Relaxed structures: P42/nmc ZrO2(100) on Pnma ScAlO3(001)

2 cells of ZrO2(100) on 1 of ScAlO3(001), with [001] along [100]; the film is strained by +0.4% and −0.1% in the plane and +0.2% along its normal. The learned potential PET-MAD placed the film on the substrate, for up to three pairs of terminations. DFT then relaxed up to 6 Å on each side of the interface, with the rest of the substrate held and the rest of the film rigid, and the same atoms of each slab alone.

The strained slab of P42/nmc ZrO2(100) alone (44 O and 22 Zr atoms), relaxed in r2SCAN+rVV10:
66
Lattice="5.2235 0 0 0 7.1831 0 0 0 32" pbc="T T F"
O 2.255 1.799 6.898
O 2.255 5.39 6.898
O 4.72 1.799 6.957
O 4.72 5.39 6.956
Zr 3.401 0.003 7.232
Zr 3.402 3.594 7.232
Zr 0.845 1.799 8.494
Zr 0.845 5.39 8.494
O 2.05 0.003 8.756
O 4.702 0.003 8.776
O 2.05 3.594 8.756
O 4.702 3.594 8.776
O 0.272 1.799 10.556
O 0.272 5.39 10.556
Zr 3.851 0.003 10.707
O 2.897 1.799 10.706
Zr 3.851 3.594 10.707
O 2.896 5.39 10.706
O 2.332 0.003 12.397
O 4.942 0.004 12.396
Zr 1.303 1.798 12.397
O 2.332 3.594 12.397
O 4.942 3.596 12.396
Zr 1.303 5.39 12.397
O 0.276 1.79 14.199
O 2.886 1.793 14.198
Zr 3.917 3.59 14.199
O 0.276 5.382 14.199
O 2.886 5.384 14.198
Zr 3.917 7.181 14.199
O 2.332 0.003 16
O 4.942 0.004 16
Zr 1.303 1.798 16
O 2.332 3.594 16
O 4.942 3.596 16
Zr 1.303 5.39 16
O 0.276 1.79 17.802
O 2.886 1.793 17.802
Zr 3.917 3.59 17.803
O 0.276 5.382 17.802
O 2.886 5.384 17.802
Zr 3.917 7.181 17.803
O 2.332 0.003 19.604
O 4.942 0.004 19.604
Zr 1.303 1.798 19.604
O 2.332 3.594 19.604
O 4.942 3.596 19.604
Zr 1.303 5.39 19.604
Zr 3.853 0.003 21.287
O 2.903 1.799 21.289
Zr 3.853 3.595 21.287
O 2.903 5.39 21.289
O 0.278 1.8 21.446
O 0.278 5.391 21.446
O 4.68 0.003 23.221
O 4.68 3.595 23.221
O 2.026 0.002 23.262
O 2.026 3.594 23.262
Zr 0.835 1.798 23.516
Zr 0.835 5.389 23.516
Zr 3.393 0.002 24.773
Zr 3.393 3.594 24.773
O 2.26 1.797 25.118
O 4.718 1.8 25.058
O 2.26 5.389 25.118
O 4.718 5.391 25.058
